Relaxed structures from a DFT study of the reaction O-H* + GaMe3 → O-GaMe2* + CH4 (first ligand exchange) on hydroxylated monoclinic HfO2(001), with 7.6 bridging OH per nm²

They can include metastable forms, forms that only their symmetry keeps from distorting, and reference structures, such as a clean host or a free molecule. Many lattices were held, and may come from another functional. Learned potentials proposed many of the starting structures, and made any amorphous part.

A slab (3 C, 1 Ga, 25 H, 32 Hf and 72 O atoms), relaxed in r2SCAN+rVV10 with the first 36 atoms held:
133
Lattice="10.179 0 0 0 10.3684 0 0 0 27.5" pbc="T T F"
H 3.292 1.962 6
H 8.381 1.962 6.001
H 3.289 7.146 6
H 8.379 7.145 6
O 3.831 1.323 6.473
O 8.92 1.323 6.473
O 3.829 6.508 6.472
O 8.919 6.507 6.472
H 0.565 0.193 6.641
H 5.654 0.192 6.641
H 0.564 5.377 6.64
H 5.653 5.374 6.643
O 4.339 3.886 6.775
O 9.429 3.885 6.775
O 4.34 9.069 6.774
O 9.429 9.069 6.774
O 1.188 0.791 7.1
O 6.277 0.791 7.099
O 1.187 5.975 7.099
O 6.276 5.973 7.1
Hf 2.993 4.966 7.691
Hf 8.083 4.966 7.691
Hf 2.994 10.15 7.691
Hf 8.083 10.15 7.691
Hf 5.069 2.405 7.925
Hf 10.159 2.406 7.924
Hf 5.069 7.59 7.924
Hf 10.158 7.59 7.924
O 1.733 3.438 8.218
O 6.823 3.437 8.218
O 1.733 8.621 8.218
O 6.823 8.621 8.218
O 3.591 1.225 9.029
O 8.681 1.225 9.029
O 3.591 6.409 9.028
O 8.681 6.409 9.028
O 4.032 3.888 9.308
O 9.125 3.889 9.306
O 4.034 9.071 9.303
O 9.123 9.071 9.305
O 0.81 1.649 9.831
O 5.901 1.649 9.831
O 0.813 6.831 9.832
O 5.898 6.834 9.833
Hf 2.461 2.775 10.197
Hf 7.554 2.774 10.195
Hf 2.466 7.955 10.196
Hf 7.552 7.956 10.194
Hf 4.697 0.216 10.648
Hf 9.783 0.217 10.649
Hf 4.696 5.401 10.655
Hf 9.79 5.4 10.653
O 1.303 4.269 10.941
O 6.39 4.269 10.929
O 1.298 9.446 10.931
O 6.389 9.45 10.933
O 3.127 1.327 11.589
O 8.216 1.328 11.594
O 3.121 6.511 11.61
O 8.219 6.513 11.595
O 3.618 3.841 11.868
O 8.713 3.837 11.861
O 3.621 9.015 11.854
O 8.706 9.023 11.862
O 0.357 0.896 12.519
O 5.439 0.894 12.528
O 0.354 6.08 12.537
O 5.442 6.077 12.53
Hf 7.146 4.948 12.805
Hf 2.057 4.953 12.821
Hf 2.059 10.138 12.791
Hf 7.139 10.129 12.808
Hf 4.289 2.406 13.261
Hf 9.374 2.394 13.259
Hf 4.279 7.576 13.273
Hf 9.357 7.58 13.263
O 0.884 3.479 13.594
O 5.966 3.49 13.59
O 0.852 8.693 13.606
O 5.944 8.678 13.605
O 2.711 1.288 14.152
O 7.798 1.276 14.158
O 2.692 6.473 14.209
O 7.783 6.46 14.161
O 8.267 3.944 14.417
O 3.189 3.978 14.44
O 3.168 9.141 14.393
O 8.249 9.127 14.421
O 10.092 1.739 15.24
O 4.992 1.776 15.241
O 10.061 6.958 15.248
O 4.976 6.943 15.264
Hf 1.68 2.744 15.509
Hf 6.77 2.761 15.513
Hf 1.648 7.969 15.491
Hf 6.752 7.952 15.537
Hf 3.759 0.212 15.749
Hf 8.825 0.211 15.777
Hf 3.734 5.409 15.832
Hf 8.816 5.405 15.776
O 0.454 4.365 16.252
O 5.562 4.39 16.265
O 0.477 9.597 16.319
O 5.604 9.63 16.276
O 2.393 1.263 16.7
O 7.477 1.298 16.703
O 2.24 6.433 16.745
O 7.482 6.495 16.708
H 1.12 10.258 16.67
H 6.222 10.254 16.718
H 1.046 4.965 16.753
H 6.151 4.962 16.8
O 2.983 8.956 16.837
O 2.898 3.822 16.959
O 7.977 3.857 16.971
O 8.01 9.033 16.976
H 3.365 3.21 17.533
H 8.493 3.234 17.49
H 8.516 8.382 17.469
H 2.854 8.831 17.789
H 4.963 6.573 18.056
H 4.687 4.987 18.82
C 4.393 6.041 18.835
Ga 2.427 6.414 18.796
H 1.236 4.08 19.014
H 0.056 5.404 19.034
H 1.053 8.681 19.002
C 1.058 5.099 19.363
C 1.919 8.228 19.498
H 2.703 8.993 19.581
H 4.787 6.458 19.769
H 1.026 5.079 20.458
H 1.607 8.03 20.53

A slab (3 C, 1 Ga, 25 H, 32 Hf and 72 O atoms), relaxed in r2SCAN+rVV10 with the first 36 atoms held:
133
Lattice="10.179 0 0 0 10.3684 0 0 0 27.5" pbc="T T F"
H 3.292 1.962 6
H 8.381 1.962 6.001
H 3.289 7.146 6
H 8.379 7.145 6
O 3.831 1.323 6.473
O 8.92 1.323 6.473
O 3.829 6.508 6.472
O 8.919 6.507 6.472
H 0.565 0.193 6.641
H 5.654 0.192 6.641
H 0.564 5.377 6.64
H 5.653 5.374 6.643
O 4.339 3.886 6.775
O 9.429 3.885 6.775
O 4.34 9.069 6.774
O 9.429 9.069 6.774
O 1.188 0.791 7.1
O 6.277 0.791 7.099
O 1.187 5.975 7.099
O 6.276 5.973 7.1
Hf 2.993 4.966 7.691
Hf 8.083 4.966 7.691
Hf 2.994 10.15 7.691
Hf 8.083 10.15 7.691
Hf 5.069 2.405 7.925
Hf 10.159 2.406 7.924
Hf 5.069 7.59 7.924
Hf 10.158 7.59 7.924
O 1.733 3.438 8.218
O 6.823 3.437 8.218
O 1.733 8.621 8.218
O 6.823 8.621 8.218
O 3.591 1.225 9.029
O 8.681 1.225 9.029
O 3.591 6.409 9.028
O 8.681 6.409 9.028
O 4.029 3.886 9.316
O 9.126 3.89 9.304
O 4.036 9.073 9.296
O 9.122 9.07 9.307
O 0.815 1.643 9.832
O 5.901 1.651 9.828
O 0.813 6.829 9.825
O 5.896 6.834 9.84
Hf 2.461 2.773 10.206
Hf 7.554 2.774 10.191
Hf 2.465 7.957 10.188
Hf 7.554 7.954 10.199
Hf 4.7 0.217 10.644
Hf 9.789 5.406 10.65
Hf 9.783 0.214 10.652
Hf 4.694 5.397 10.658
O 1.305 4.273 10.938
O 6.391 4.268 10.927
O 1.285 9.43 10.946
O 6.396 9.455 10.926
O 3.126 1.324 11.603
O 8.213 1.329 11.593
O 3.122 6.515 11.599
O 8.222 6.51 11.596
O 3.62 9.021 11.825
O 3.613 3.836 11.899
O 8.714 3.837 11.854
O 8.712 9.02 11.874
O 0.353 0.903 12.518
O 5.442 0.887 12.523
O 0.372 6.102 12.525
O 5.437 6.069 12.534
Hf 2.052 4.948 12.817
Hf 7.143 4.949 12.798
Hf 2.059 10.143 12.797
Hf 7.144 10.128 12.805
Hf 9.366 2.398 13.248
Hf 4.275 7.6 13.237
Hf 4.285 2.366 13.299
Hf 9.379 7.584 13.289
O 0.875 3.485 13.581
O 5.946 3.497 13.588
O 5.963 8.663 13.579
O 0.836 8.742 13.668
O 2.664 1.267 14.195
O 7.798 1.28 14.158
O 2.717 6.459 14.186
O 7.787 6.467 14.158
O 3.202 9.134 14.34
O 8.259 3.946 14.404
O 8.245 9.131 14.435
O 3.174 3.929 14.504
O 5 1.763 15.234
O 4.976 6.969 15.247
O 10.086 1.743 15.252
O 10.075 6.935 15.265
Hf 1.636 2.745 15.523
Hf 6.756 2.747 15.498
Hf 1.699 8.026 15.527
Hf 6.749 7.965 15.526
Hf 3.801 5.414 15.733
Hf 3.688 0.161 15.832
Hf 8.804 0.211 15.791
Hf 8.803 5.411 15.763
O 0.464 4.396 16.249
O 5.584 4.413 16.258
O 5.563 9.614 16.263
O 0.361 9.54 16.388
H 1.079 5.137 16.463
O 7.469 1.303 16.714
H 6.198 5.021 16.73
O 2.288 6.374 16.722
O 7.441 6.48 16.701
H 6.169 10.236 16.72
O 2.513 1.492 16.768
O 2.789 9.071 16.822
H 1.027 9.995 16.935
O 7.996 3.851 16.961
O 7.942 9.038 16.994
O 2.963 4.054 17.221
H 8.517 8.395 17.419
H 8.501 3.203 17.458
H 3.426 3.261 17.527
H 4.903 6.543 18.287
Ga 2.504 5.619 18.506
H 10.168 5.788 18.874
H 1.82 8.639 18.957
C 4.265 6.208 19.114
H 0.572 4.16 19.249
C 0.796 5.225 19.352
H 0.116 8.411 19.456
H 4.798 5.419 19.651
H 4.155 7.065 19.783
C 1.101 8.758 19.771
H 1.042 9.816 20.031
H 0.802 5.484 20.413
H 1.417 8.19 20.647

A slab (3 C, 1 Ga, 25 H, 32 Hf and 72 O atoms), relaxed in r2SCAN+rVV10 with the first 36 atoms held:
133
Lattice="10.179 0 0 0 10.3684 0 0 0 27.5" pbc="T T F"
H 3.292 1.962 6
H 8.381 1.962 6.001
H 3.289 7.146 6
H 8.379 7.145 6
O 3.831 1.323 6.473
O 8.92 1.323 6.473
O 3.829 6.508 6.472
O 8.919 6.507 6.472
H 0.565 0.193 6.641
H 5.654 0.192 6.641
H 0.564 5.377 6.64
H 5.653 5.374 6.643
O 4.339 3.886 6.775
O 9.429 3.885 6.775
O 4.34 9.069 6.774
O 9.429 9.069 6.774
O 1.188 0.791 7.1
O 6.277 0.791 7.099
O 1.187 5.975 7.099
O 6.276 5.973 7.1
Hf 2.993 4.966 7.691
Hf 8.083 4.966 7.691
Hf 2.994 10.15 7.691
Hf 8.083 10.15 7.691
Hf 5.069 2.405 7.925
Hf 10.159 2.406 7.924
Hf 5.069 7.59 7.924
Hf 10.158 7.59 7.924
O 1.733 3.438 8.218
O 6.823 3.437 8.218
O 1.733 8.621 8.218
O 6.823 8.621 8.218
O 3.591 1.225 9.029
O 8.681 1.225 9.029
O 3.591 6.409 9.028
O 8.681 6.409 9.028
O 4.033 3.888 9.308
O 9.125 3.889 9.305
O 4.034 9.071 9.303
O 9.123 9.071 9.305
O 0.81 1.649 9.831
O 5.9 1.649 9.832
O 0.812 6.832 9.833
O 5.898 6.834 9.834
Hf 2.461 2.774 10.197
Hf 7.554 2.773 10.195
Hf 2.466 7.955 10.195
Hf 7.552 7.956 10.194
Hf 4.697 0.215 10.648
Hf 9.783 0.216 10.649
Hf 4.695 5.401 10.655
Hf 9.789 5.4 10.653
O 1.303 4.27 10.94
O 6.39 4.268 10.93
O 1.298 9.446 10.931
O 6.389 9.449 10.934
O 3.127 1.327 11.59
O 8.215 1.327 11.594
O 3.121 6.51 11.61
O 8.218 6.512 11.595
O 3.618 3.84 11.867
O 8.712 3.836 11.859
O 3.621 9.015 11.854
O 8.706 9.022 11.862
O 0.356 0.893 12.519
O 5.439 0.892 12.528
O 0.352 6.078 12.537
O 5.441 6.076 12.53
Hf 7.145 4.947 12.803
Hf 2.056 4.952 12.819
Hf 2.058 10.137 12.792
Hf 7.138 10.128 12.808
Hf 4.289 2.405 13.26
Hf 9.372 2.393 13.259
Hf 4.278 7.576 13.272
Hf 9.356 7.579 13.263
O 0.883 3.476 13.591
O 5.964 3.491 13.591
O 0.853 8.69 13.605
O 5.944 8.676 13.605
O 2.711 1.286 14.152
O 7.796 1.275 14.158
O 2.692 6.471 14.207
O 7.782 6.459 14.161
O 8.266 3.943 14.416
O 3.188 3.976 14.437
O 3.167 9.139 14.395
O 8.248 9.126 14.42
O 10.09 1.738 15.239
O 4.989 1.777 15.243
O 10.059 6.959 15.25
O 4.974 6.942 15.265
Hf 1.678 2.743 15.507
Hf 6.768 2.761 15.514
Hf 1.647 7.968 15.492
Hf 6.75 7.951 15.537
Hf 3.758 0.212 15.749
Hf 8.823 0.21 15.777
Hf 3.732 5.406 15.827
Hf 8.815 5.405 15.774
O 0.454 4.363 16.244
O 5.56 4.392 16.271
O 0.476 9.596 16.318
O 5.603 9.63 16.275
O 2.392 1.263 16.7
O 7.476 1.297 16.702
O 2.239 6.43 16.741
O 7.476 6.492 16.708
H 1.119 10.257 16.67
H 6.221 10.255 16.716
H 1.043 4.959 16.751
H 6.152 4.972 16.794
O 2.982 8.955 16.839
O 2.896 3.821 16.957
O 7.978 3.857 16.97
O 8.009 9.031 16.974
H 3.364 3.206 17.527
H 8.496 3.235 17.488
H 8.512 8.383 17.476
H 2.846 8.835 17.791
H 4.913 6.615 18.103
H 4.648 5.001 18.811
Ga 2.381 6.405 18.795
C 4.348 6.052 18.864
H 0.975 8.654 18.934
H 1.205 4.058 18.99
H 0.012 5.371 18.997
C 1.014 5.075 19.336
C 1.822 8.212 19.471
H 2.594 8.986 19.582
H 4.737 6.433 19.815
H 0.968 5.055 20.43
H 1.469 8.017 20.49

A slab (3 C, 1 Ga, 25 H, 32 Hf and 72 O atoms), relaxed in r2SCAN+rVV10 with the first 36 atoms held:
133
Lattice="10.179 0 0 0 10.3684 0 0 0 27.5" pbc="T T F"
H 3.292 1.962 6
H 8.381 1.962 6.001
H 3.289 7.146 6
H 8.379 7.145 6
O 3.831 1.323 6.473
O 8.92 1.323 6.473
O 3.829 6.508 6.472
O 8.919 6.507 6.472
H 0.565 0.193 6.641
H 5.654 0.192 6.641
H 0.564 5.377 6.64
H 5.653 5.374 6.643
O 4.339 3.886 6.775
O 9.429 3.885 6.775
O 4.34 9.069 6.774
O 9.429 9.069 6.774
O 1.188 0.791 7.1
O 6.277 0.791 7.099
O 1.187 5.975 7.099
O 6.276 5.973 7.1
Hf 2.993 4.966 7.691
Hf 8.083 4.966 7.691
Hf 2.994 10.15 7.691
Hf 8.083 10.15 7.691
Hf 5.069 2.405 7.925
Hf 10.159 2.406 7.924
Hf 5.069 7.59 7.924
Hf 10.158 7.59 7.924
O 1.733 3.438 8.218
O 6.823 3.437 8.218
O 1.733 8.621 8.218
O 6.823 8.621 8.218
O 3.591 1.225 9.029
O 8.681 1.225 9.029
O 3.591 6.409 9.028
O 8.681 6.409 9.028
O 4.034 3.888 9.305
O 9.123 3.887 9.305
O 4.034 9.072 9.306
O 9.124 9.074 9.305
O 0.809 1.649 9.835
O 5.9 1.649 9.833
O 0.811 6.833 9.831
O 5.899 6.834 9.834
Hf 2.465 2.771 10.195
Hf 7.554 2.771 10.197
Hf 2.463 7.958 10.196
Hf 7.554 7.957 10.195
Hf 9.787 5.399 10.648
Hf 4.697 0.216 10.652
Hf 9.786 0.217 10.655
Hf 4.695 5.401 10.651
O 1.301 4.262 10.934
O 6.388 4.264 10.935
O 1.3 9.454 10.934
O 6.391 9.452 10.934
O 3.127 1.328 11.597
O 8.212 1.328 11.607
O 3.127 6.512 11.593
O 8.216 6.508 11.59
O 3.622 3.834 11.862
O 8.71 3.835 11.86
O 3.62 9.024 11.862
O 8.709 9.02 11.857
O 0.348 0.894 12.539
O 5.442 0.891 12.533
O 0.356 6.075 12.522
O 5.439 6.073 12.532
Hf 2.055 4.946 12.805
Hf 7.143 4.95 12.801
Hf 2.055 10.135 12.81
Hf 7.145 10.134 12.805
Hf 4.275 2.394 13.265
Hf 9.369 2.405 13.274
Hf 4.278 7.583 13.262
Hf 9.381 7.58 13.254
O 0.856 3.503 13.611
O 5.961 3.48 13.606
O 0.874 8.673 13.593
O 5.967 8.67 13.592
O 2.705 1.282 14.166
O 7.784 1.282 14.2
O 2.701 6.464 14.157
O 7.803 6.472 14.152
O 3.166 3.945 14.414
O 8.252 3.963 14.41
O 3.173 9.136 14.422
O 8.281 9.14 14.406
O 10.077 6.95 15.249
O 4.978 6.958 15.243
O 4.994 1.752 15.265
O 10.061 1.784 15.264
Hf 1.668 2.773 15.538
Hf 6.75 2.771 15.515
Hf 1.671 7.947 15.526
Hf 6.767 7.923 15.501
Hf 3.729 0.214 15.789
Hf 8.858 0.194 15.76
Hf 3.738 5.4 15.767
Hf 8.831 5.401 15.776
O 5.589 4.44 16.234
O 0.518 9.639 16.248
O 0.493 4.427 16.315
O 5.554 9.56 16.294
H 6.224 5.108 16.607
H 6.191 10.224 16.64
O 2.341 1.275 16.698
H 1.118 5.051 16.746
O 7.397 6.407 16.676
O 2.387 6.479 16.703
H 1.138 10.292 16.658
O 7.434 1.217 16.768
O 8.035 3.785 16.891
O 8.077 8.957 16.864
O 2.943 3.834 16.953
O 2.914 9.027 16.977
H 3.447 3.249 17.532
H 3.437 8.379 17.456
H 8.384 3.341 17.675
H 7.902 8.921 17.812
H 4.624 1.677 18.353
H 5.44 3.267 18.398
H 9.694 2.042 18.739
Ga 7.154 1.324 18.825
C 5.404 2.272 18.851
H 6.268 9.205 19.031
C 8.839 2.23 19.403
C 6.998 9.839 19.546
H 8.77 3.313 19.563
H 7.946 9.296 19.647
H 5.074 2.392 19.889
H 9.117 1.801 20.371
H 6.625 9.957 20.57

A slab (3 C, 1 Ga, 25 H, 32 Hf and 72 O atoms), relaxed in r2SCAN+rVV10 with the first 36 atoms held:
133
Lattice="10.179 0 0 0 10.3684 0 0 0 27.5" pbc="T T F"
H 3.292 1.962 6
H 8.381 1.962 6.001
H 3.289 7.146 6
H 8.379 7.145 6
O 3.831 1.323 6.473
O 8.92 1.323 6.473
O 3.829 6.508 6.472
O 8.919 6.507 6.472
H 0.565 0.193 6.641
H 5.654 0.192 6.641
H 0.564 5.377 6.64
H 5.653 5.374 6.643
O 4.339 3.886 6.775
O 9.429 3.885 6.775
O 4.34 9.069 6.774
O 9.429 9.069 6.774
O 1.188 0.791 7.1
O 6.277 0.791 7.099
O 1.187 5.975 7.099
O 6.276 5.973 7.1
Hf 2.993 4.966 7.691
Hf 8.083 4.966 7.691
Hf 2.994 10.15 7.691
Hf 8.083 10.15 7.691
Hf 5.069 2.405 7.925
Hf 10.159 2.406 7.924
Hf 5.069 7.59 7.924
Hf 10.158 7.59 7.924
O 1.733 3.438 8.218
O 6.823 3.437 8.218
O 1.733 8.621 8.218
O 6.823 8.621 8.218
O 3.591 1.225 9.029
O 8.681 1.225 9.029
O 3.591 6.409 9.028
O 8.681 6.409 9.028
O 4.033 3.887 9.306
O 9.123 3.888 9.305
O 4.035 9.072 9.306
O 9.121 9.071 9.312
O 0.812 1.645 9.831
O 5.902 1.646 9.83
O 0.813 6.83 9.827
O 5.9 6.832 9.831
Hf 2.464 2.771 10.195
Hf 7.554 2.773 10.195
Hf 2.463 7.957 10.194
Hf 7.55 7.957 10.2
Hf 4.695 5.4 10.65
Hf 9.785 5.404 10.65
Hf 4.702 0.216 10.653
Hf 9.786 0.218 10.653
O 1.295 4.261 10.937
O 6.386 4.263 10.935
O 1.298 9.446 10.937
O 6.393 9.449 10.945
O 3.131 1.326 11.595
O 8.218 1.329 11.594
O 3.128 6.514 11.592
O 8.216 6.514 11.596
O 3.615 3.838 11.863
O 8.709 3.841 11.859
O 3.622 9.023 11.863
O 8.709 9.027 11.887
O 0.36 0.902 12.524
O 5.451 0.896 12.529
O 0.356 6.088 12.523
O 5.444 6.083 12.525
Hf 2.052 4.947 12.806
Hf 7.142 4.95 12.806
Hf 2.05 10.127 12.81
Hf 7.152 10.137 12.824
Hf 4.271 2.388 13.26
Hf 9.376 2.405 13.256
Hf 4.282 7.584 13.255
Hf 9.368 7.578 13.275
O 0.858 3.514 13.616
O 5.939 3.502 13.605
O 0.861 8.677 13.606
O 5.964 8.677 13.609
O 2.691 1.272 14.163
O 7.815 1.287 14.159
O 2.717 6.456 14.156
O 7.788 6.464 14.164
O 3.168 3.939 14.426
O 8.251 3.95 14.412
O 3.174 9.122 14.421
O 8.267 9.138 14.485
O 4.977 1.753 15.231
O 10.08 1.775 15.247
O 10.089 6.921 15.247
O 4.998 6.943 15.252
Hf 1.68 2.768 15.537
Hf 6.743 2.754 15.501
Hf 1.684 7.93 15.512
Hf 6.735 7.955 15.528
Hf 3.729 0.213 15.784
Hf 8.847 0.257 15.817
Hf 3.744 5.393 15.777
Hf 8.827 5.39 15.777
O 0.468 4.393 16.33
O 5.565 4.394 16.313
O 0.481 9.537 16.27
O 5.566 9.586 16.313
O 7.353 1.226 16.657
O 2.42 1.326 16.715
O 2.404 6.478 16.704
O 7.509 6.511 16.707
H 6.184 10.277 16.664
H 1.085 4.992 16.801
H 6.182 4.968 16.809
O 7.992 3.811 16.949
H 1.039 10.039 16.891
O 2.91 3.864 16.983
O 2.893 9.033 16.976
O 8.053 9.025 17.07
H 8.639 8.265 17.216
H 3.411 3.206 17.473
H 8.487 3.222 17.526
H 3.389 8.403 17.506
H 9.864 1.44 17.656
C 9.646 0.984 18.635
H 0.456 0.733 19.034
Ga 8.358 9.832 19.02
H 6.205 0.867 19.105
H 10.164 7.976 19.055
H 9.253 1.823 19.224
H 5.837 9.521 19.391
C 6.548 10.326 19.605
H 8.622 7.338 19.668
C 9.284 8.209 19.67
H 6.523 0.135 20.684
H 9.647 8.343 20.693

A slab (3 C, 1 Ga, 25 H, 32 Hf and 72 O atoms), relaxed in r2SCAN+rVV10 with the first 36 atoms held:
133
Lattice="10.179 0 0 0 10.3684 0 0 0 27.5" pbc="T T F"
H 3.292 1.962 6
H 8.381 1.962 6.001
H 3.289 7.146 6
H 8.379 7.145 6
O 3.831 1.323 6.473
O 8.92 1.324 6.473
O 3.829 6.508 6.472
O 8.919 6.507 6.472
H 0.565 0.193 6.641
H 5.654 0.192 6.641
H 0.564 5.377 6.64
H 5.653 5.374 6.643
O 4.339 3.886 6.775
O 9.429 3.885 6.775
O 4.34 9.07 6.774
O 9.429 9.07 6.774
O 1.188 0.791 7.1
O 6.277 0.791 7.099
O 1.187 5.975 7.099
O 6.276 5.973 7.1
Hf 2.993 4.966 7.691
Hf 8.083 4.966 7.691
Hf 2.994 10.15 7.691
Hf 8.083 10.15 7.691
Hf 5.069 2.406 7.925
Hf 10.158 2.406 7.924
Hf 5.069 7.59 7.924
Hf 10.158 7.59 7.924
O 1.733 3.438 8.218
O 6.823 3.437 8.218
O 1.733 8.621 8.218
O 6.823 8.621 8.218
O 3.591 1.225 9.029
O 8.681 1.225 9.029
O 3.592 6.409 9.028
O 8.681 6.409 9.028
O 4.036 3.888 9.306
O 9.122 3.888 9.308
O 4.034 9.071 9.305
O 9.124 9.071 9.303
O 0.811 1.649 9.832
O 5.9 1.648 9.831
O 0.808 6.834 9.833
O 5.902 6.831 9.833
Hf 2.465 2.773 10.195
Hf 7.551 2.774 10.197
Hf 2.463 7.955 10.194
Hf 7.556 7.955 10.196
Hf 4.694 0.216 10.649
Hf 9.787 0.215 10.648
Hf 4.701 5.4 10.653
Hf 9.786 5.401 10.655
O 1.301 4.269 10.929
O 6.393 4.268 10.942
O 1.3 9.449 10.933
O 6.388 9.445 10.932
O 3.127 1.327 11.594
O 8.217 1.327 11.589
O 3.13 6.512 11.595
O 8.211 6.51 11.61
O 3.624 3.836 11.86
O 8.708 3.84 11.868
O 3.617 9.021 11.862
O 8.711 9.015 11.855
O 0.35 0.892 12.528
O 5.447 0.894 12.519
O 0.353 6.076 12.53
O 5.444 6.079 12.537
Hf 2.057 4.947 12.804
Hf 7.147 4.952 12.821
Hf 2.05 10.128 12.808
Hf 7.149 10.137 12.792
Hf 4.285 2.393 13.259
Hf 9.379 2.405 13.26
Hf 4.268 7.579 13.263
Hf 9.369 7.576 13.273
O 0.877 3.488 13.588
O 5.974 3.477 13.594
O 0.856 8.676 13.605
O 5.942 8.692 13.608
O 2.709 1.275 14.157
O 7.801 1.286 14.152
O 2.695 6.459 14.161
O 7.783 6.471 14.21
O 3.178 3.943 14.416
O 8.279 3.977 14.439
O 3.161 9.126 14.421
O 8.258 9.139 14.394
O 5.003 1.738 15.241
O 10.081 1.775 15.241
O 4.972 6.957 15.25
O 10.065 6.943 15.265
Hf 6.77 2.743 15.509
Hf 1.681 2.758 15.511
Hf 1.663 7.95 15.537
Hf 6.738 7.966 15.492
Hf 8.85 0.211 15.749
Hf 3.737 0.208 15.778
Hf 3.727 5.403 15.776
Hf 8.825 5.407 15.831
O 0.475 4.388 16.262
O 5.545 4.364 16.252
O 0.516 9.63 16.276
O 5.567 9.593 16.323
O 2.388 1.295 16.701
O 7.484 1.261 16.7
O 7.33 6.429 16.746
O 2.392 6.493 16.708
H 1.134 10.256 16.714
H 6.21 10.254 16.674
H 1.063 4.96 16.797
H 6.137 4.964 16.753
O 8.075 8.953 16.837
O 7.99 3.819 16.957
O 2.889 3.854 16.97
O 2.922 9.03 16.975
H 3.407 3.231 17.487
H 8.457 3.206 17.531
H 3.427 8.381 17.472
H 7.951 8.825 17.789
H 10.055 6.548 18.043
H 9.776 4.972 18.824
C 9.486 6.026 18.831
Ga 7.52 6.399 18.797
H 6.344 4.058 19.021
H 5.156 5.375 19.049
H 6.143 8.662 18.991
C 6.161 5.076 19.372
C 7.004 8.21 19.496
H 7.787 8.975 19.585
H 9.888 6.452 19.757
H 6.134 5.056 20.467
H 6.683 8.012 20.526

A slab (2 C, 1 Ga, 21 H, 32 Hf and 72 O atoms), relaxed in r2SCAN+rVV10 with the first 36 atoms held:
128
Lattice="10.179 0 0 0 10.3684 0 0 0 27.5" pbc="T T F"
H 3.292 1.962 6
H 8.381 1.962 6.001
H 3.289 7.146 6
H 8.379 7.145 6
O 3.831 1.323 6.473
O 8.92 1.323 6.473
O 3.829 6.508 6.472
O 8.919 6.507 6.472
H 0.565 0.193 6.641
H 5.654 0.192 6.641
H 0.564 5.377 6.64
H 5.653 5.374 6.643
O 4.339 3.886 6.775
O 9.429 3.885 6.775
O 4.34 9.069 6.774
O 9.429 9.069 6.774
O 1.188 0.791 7.1
O 6.277 0.791 7.099
O 1.187 5.975 7.099
O 6.276 5.973 7.1
Hf 2.993 4.966 7.691
Hf 8.083 4.966 7.691
Hf 2.994 10.15 7.691
Hf 8.083 10.15 7.691
Hf 5.069 2.405 7.925
Hf 10.159 2.406 7.924
Hf 5.069 7.59 7.924
Hf 10.158 7.59 7.924
O 1.733 3.438 8.218
O 6.823 3.437 8.218
O 1.733 8.621 8.218
O 6.823 8.621 8.218
O 3.591 1.225 9.029
O 8.681 1.225 9.029
O 3.591 6.409 9.028
O 8.681 6.409 9.028
O 4.033 3.887 9.306
O 9.124 3.888 9.301
O 4.034 9.072 9.307
O 9.121 9.071 9.31
O 0.809 1.647 9.834
O 5.903 1.644 9.828
O 0.812 6.832 9.829
O 5.902 6.83 9.829
Hf 2.463 2.772 10.195
Hf 7.554 2.773 10.193
Hf 2.464 7.957 10.195
Hf 7.551 7.958 10.199
Hf 4.693 5.404 10.65
Hf 9.788 5.4 10.647
Hf 4.698 0.219 10.651
Hf 9.785 0.214 10.654
O 1.302 4.268 10.932
O 6.384 4.263 10.933
O 1.3 9.448 10.935
O 6.387 9.446 10.945
O 3.128 1.328 11.594
O 8.214 1.326 11.603
O 3.123 6.512 11.595
O 8.216 6.51 11.596
O 8.711 3.834 11.843
O 3.618 3.839 11.864
O 3.622 9.022 11.865
O 8.704 9.018 11.876
O 0.354 0.892 12.527
O 5.453 0.912 12.523
O 0.35 6.077 12.528
O 5.448 6.097 12.519
Hf 2.052 4.948 12.806
Hf 7.152 4.967 12.788
Hf 2.054 10.13 12.807
Hf 7.142 10.134 12.816
Hf 4.274 2.397 13.263
Hf 9.371 2.397 13.256
Hf 4.284 7.586 13.269
Hf 9.371 7.572 13.282
O 0.864 3.487 13.594
O 5.937 3.529 13.609
O 0.859 8.681 13.605
O 5.949 8.697 13.624
O 2.706 1.28 14.157
O 7.785 1.283 14.193
O 2.703 6.467 14.161
O 7.778 6.466 14.176
O 3.161 3.947 14.424
O 8.267 3.959 14.368
O 3.166 9.133 14.421
O 8.267 9.141 14.444
O 5.002 1.758 15.245
O 10.076 1.755 15.245
O 4.99 6.946 15.26
O 10.07 6.949 15.259
Hf 1.664 2.768 15.526
Hf 6.76 2.822 15.469
Hf 1.661 7.943 15.519
Hf 6.765 7.942 15.541
Hf 3.744 0.218 15.771
Hf 8.84 0.214 15.787
Hf 3.724 5.406 15.779
Hf 8.805 5.36 15.802
O 0.493 4.429 16.274
O 5.531 4.405 16.311
O 0.473 9.596 16.294
O 5.559 9.573 16.332
O 2.391 1.294 16.693
H 1.107 5.055 16.718
O 2.374 6.483 16.71
O 7.496 6.512 16.733
H 1.105 10.206 16.735
O 7.455 1.31 16.764
H 6.172 4.986 16.773
H 6.164 10.153 16.834
O 7.985 3.811 16.873
O 2.897 3.85 16.978
O 2.896 9.039 16.968
O 8.001 9.069 17.008
H 3.43 3.204 17.451
H 3.413 8.394 17.459
H 8.517 8.397 17.464
H 0.219 1.348 18.124
Ga 8.038 2.49 18.267
C 9.867 2.029 18.797
H 0.295 2.938 18.845
H 5.575 2.912 18.806
C 6.465 2.709 19.411
H 9.87 1.566 19.787
H 6.279 1.813 20.009
H 6.595 3.549 20.099
